Relaxed structures: P4/mmm MnAl(101) on Fm-3m Au(100)

1 cell of MnAl(101) on 3 of Au(100), with [010] along [011]; the film is strained by +4.2% and −2.9% in the plane and −0.7% along its normal. The learned potential PET-MAD placed the film on the substrate, for up to three pairs of terminations. DFT then relaxed up to 6 Å on each side of the interface, with the rest of the substrate held and the rest of the film rigid, and the same atoms of each slab alone.

The interface (12 Al, 18 Au and 12 Mn atoms), relaxed in r2SCAN+rVV10:
42
Lattice="2.9074 0 0 0 8.722 0 0 0 38.4" pbc="T T F"
Au 1.456 1.448 7.505
Au 1.456 4.355 7.505
Au 1.456 7.262 7.505
Au 0.001 2.9 9.542
Au 0.001 5.807 9.542
Au 0.001 8.715 9.542
Au 1.46 1.457 11.609
Au 1.46 4.364 11.609
Au 1.46 7.271 11.609
Au 0.007 0.009 13.642
Au 0.007 2.893 13.643
Au 0.009 5.809 13.65
Au 1.457 1.449 15.733
Au 1.463 4.336 15.677
Au 1.462 7.265 15.664
Au 0.002 2.967 17.793
Au 0.001 8.626 17.757
Au 1.449 5.801 18.034
Al 2.907 1.416 19.903
Mn 1.453 3.635 20.008
Mn 1.453 7.944 19.956
Al 2.905 5.779 20.15
Mn 1.453 1.008 22.096
Al 2.906 3.177 22.17
Mn 1.453 5.345 22.238
Al 2.906 7.54 22.163
Al 2.906 0.571 24.301
Mn 1.453 2.735 24.32
Mn 1.453 7.103 24.332
Al 2.906 4.913 24.357
Mn 1.453 0.124 26.489
Al 2.906 2.305 26.489
Mn 1.453 4.485 26.489
Al 2.906 6.666 26.489
Mn 1.453 1.807 28.661
Al 2.906 3.987 28.661
Mn 1.453 6.168 28.661
Al 2.906 8.348 28.661
Al 2.906 1.309 30.832
Mn 1.453 3.489 30.832
Al 2.906 5.67 30.832
Mn 1.453 7.851 30.832

The strained slab of P4/mmm MnAl(101) alone (12 Al and 12 Mn atoms), relaxed in r2SCAN+rVV10:
24
Lattice="2.9074 0 0 0 8.722 0 0 0 24" pbc="T T F"
Al 2.904 1.257 6.448
Al 2.904 5.618 6.448
Mn 1.451 3.446 6.535
Mn 1.451 7.807 6.535
Mn 1.451 0.813 8.749
Al 2.904 2.98 8.742
Mn 1.451 5.174 8.749
Al 2.904 7.341 8.742
Al 2.904 0.397 10.91
Mn 1.451 2.573 10.913
Al 2.904 4.758 10.91
Mn 1.451 6.934 10.913
Al 2.904 2.151 13.086
Mn 1.451 4.332 13.086
Al 2.904 6.512 13.086
Mn 1.451 8.693 13.086
Mn 1.451 1.653 15.257
Al 2.904 3.834 15.257
Mn 1.451 6.014 15.257
Al 2.904 8.195 15.257
Al 2.904 1.155 17.428
Mn 1.451 3.336 17.428
Al 2.904 5.517 17.428
Mn 1.451 7.697 17.428
